Relaxed surfaces of ZrNi2Si2 (I4/mmm)

Miller indices refer to the conventional cell with roughly a = 3.8 Å, c = 9.4 Å. A slab's termination, or an adsorbate's site, needn't be the most stable one. Unless it was free, the lattice is the bulk crystal's, which may come from another functional.

A (103) slab (12 Ni, 12 Si and 6 Zr atoms), relaxed in r2SCAN:
30
Lattice="3.7521 0 0 -1.876 7.4083 0 0 0 28.4192" pbc="T T F"
Si 0 6.597 7.718
Ni 1.876 1.465 7.78
Si 0 2.486 8.26
Zr 1.876 4.608 8.296
Ni 0 0.085 8.661
Ni 0 6.144 9.955
Si 0 3.857 10.213
Zr 1.876 1.693 10.52
Si 1.876 6.941 10.876
Ni 1.876 4.7 11.163
Ni 0 3.268 12.38
Si 0 1.039 12.65
Zr 0 6.267 12.99
Si 1.876 4.079 13.329
Ni 1.876 1.832 13.591
Ni 0 0.439 14.828
Si 1.876 5.601 15.09
Zr 0 3.413 15.43
Si 1.876 1.233 15.769
Ni 0 6.412 16.039
Ni 1.876 4.979 17.256
Si 1.876 2.738 17.543
Zr 0 0.578 17.899
Si 0 5.823 18.206
Ni 0 3.536 18.464
Ni 1.876 2.187 19.758
Zr 1.876 5.072 20.123
Si 0 7.194 20.159
Ni 0 0.807 20.639
Si 0 3.083 20.701

A (104) slab (22 Ni, 22 Si and 11 Zr atoms), relaxed in r2SCAN with the first 20 atoms held:
55
Lattice="3.7521 0 0 0 17.8347 0 0 0 26.2156" pbc="T T F"
Ni 0 8.085 11.588
Si 0 10.336 11.621
Zr 1.876 12.544 11.588
Si 0 14.751 11.554
Ni 0 17.002 11.588
Zr 0 2.047 12.601
Si 1.876 4.255 12.567
Ni 1.876 6.506 12.601
Ni 1.876 15.423 12.601
Si 1.876 17.674 12.635
Ni 0 4.927 13.615
Si 0 7.178 13.648
Zr 1.876 9.386 13.615
Si 0 11.594 13.581
Ni 0 13.845 13.615
Si 1.876 1.098 14.594
Ni 1.876 3.349 14.628
Ni 1.876 12.266 14.628
Zr 0 16.725 14.628
Si 1.876 14.517 14.662
Si 0 3.183 7.431
Ni 0 5.408 7.832
Zr 1.876 1.289 7.856
Si 1.876 6.351 8.418
Ni 1.876 3.928 8.534
Si 1.876 10.462 8.464
Zr 0 8.419 8.754
Ni 1.876 12.704 8.839
Si 0 17.77 9.343
Si 0 13.641 9.444
Ni 0 11.215 9.507
Ni 0 2.345 9.603
Zr 1.876 15.735 9.768
Ni 1.876 0.71 10.533
Zr 0 5.197 10.546
Si 1.876 7.401 10.548
Si 1.876 2.99 10.626
Ni 1.876 9.701 10.616
Ni 0 1.731 15.614
Zr 1.876 6.192 15.598
Si 0 8.455 15.602
Si 0 4.025 15.677
Ni 0 10.751 15.722
Zr 0 13.539 16.477
Ni 1.876 9.188 16.625
Ni 1.876 0.222 16.706
Si 1.876 11.5 16.792
Si 1.876 15.634 16.766
Ni 0 16.573 17.377
Zr 1.876 3.01 17.479
Ni 0 7.469 17.635
Si 0 0.98 17.766
Si 0 5.106 17.781
Ni 1.876 5.986 18.455
Si 1.876 8.186 18.566

A (112) slab (12 Ni, 12 Si and 6 Zr atoms), relaxed in r2SCAN:
30
Lattice="5.3063 0 0 0 5.4996 0 0 0 27.7433" pbc="T T F"
Si 0 3.207 7.447
Ni 1.327 1.554 8.119
Ni 3.979 1.554 8.119
Zr 2.653 4.234 8.227
Si 0 5.274 8.471
Si 2.653 1.94 9.843
Ni 1.307 0.198 10.336
Ni 3.999 0.198 10.336
Zr 0 2.95 10.429
Si 2.653 3.978 10.965
Si 0 0.65 12.132
Zr 2.653 1.663 12.713
Ni 1.319 4.428 12.708
Ni 3.987 4.428 12.708
Si 0 2.684 13.275
Si 2.653 4.855 14.468
Zr 0 0.377 15.03
Ni 1.334 3.112 15.036
Ni 3.973 3.112 15.036
Si 2.653 1.389 15.611
Si 0 3.562 16.778
Zr 2.653 4.59 17.314
Ni 1.346 1.842 17.407
Ni 3.96 1.842 17.407
Si 0 0.1 17.9
Si 2.653 2.266 19.273
Zr 0 3.306 19.516
Ni 1.326 0.486 19.624
Ni 3.98 0.486 19.624
Si 2.653 4.332 20.297

A (105) slab (28 Ni, 28 Si and 14 Zr atoms), relaxed in r2SCAN:
70
Lattice="3.7521 0 0 0 21.0898 0 0 0 26.9988" pbc="T T F"
Si 1.876 2.176 7.588
Zr 0 0.249 7.825
Si 0 12.763 7.829
Ni 1.876 4.345 8.213
Ni 0 14.941 8.159
Ni 0 2.807 8.76
Ni 1.876 13.385 8.824
Si 0 5.217 8.899
Si 1.876 15.743 8.922
Si 1.876 19.856 9.176
Si 0 9.294 9.302
Zr 1.876 7.242 9.417
Zr 0 17.79 9.444
Ni 1.876 1.139 9.666
Ni 0 11.572 9.661
Ni 1.876 9.935 10.435
Ni 0 20.515 10.434
Si 1.876 12.196 10.747
Si 0 1.681 10.752
Zr 1.876 3.883 10.911
Zr 0 14.441 10.974
Si 0 6.073 11.118
Si 1.876 16.608 11.127
Ni 1.876 18.899 11.336
Ni 0 8.344 11.4
Ni 1.876 6.638 12.229
Ni 0 17.193 12.232
Si 0 19.435 12.442
Si 1.876 8.885 12.474
Zr 1.876 0.542 12.612
Zr 0 11.063 12.653
Si 0 2.74 12.812
Si 1.876 13.273 12.806
Ni 0 4.973 13.081
Ni 1.876 15.507 13.08
Ni 1.876 3.298 13.918
Ni 0 13.854 13.919
Si 1.876 5.531 14.187
Si 0 16.088 14.193
Zr 1.876 18.298 14.346
Zr 0 7.73 14.387
Si 0 20.476 14.525
Si 1.876 9.926 14.557
Ni 0 1.633 14.77
Ni 1.876 12.168 14.767
Ni 1.876 21.017 15.599
Ni 0 10.462 15.663
Si 1.876 2.199 15.88
Si 0 12.753 15.872
Zr 1.876 14.92 16.025
Zr 0 4.388 16.088
Si 1.876 6.59 16.246
Si 0 17.165 16.252
Ni 1.876 8.846 16.565
Ni 0 19.426 16.564
Ni 0 7.132 17.333
Ni 1.876 17.789 17.338
Zr 0 1.029 17.582
Zr 1.876 11.571 17.554
Si 1.876 20.067 17.697
Si 0 9.505 17.823
Si 1.876 3.054 18.1
Si 0 13.617 18.077
Ni 1.876 5.464 18.238
Ni 0 15.976 18.175
Ni 0 3.926 18.785
Ni 1.876 14.42 18.84
Zr 1.876 8.022 19.174
Si 1.876 16.598 19.17
Si 0 6.095 19.411
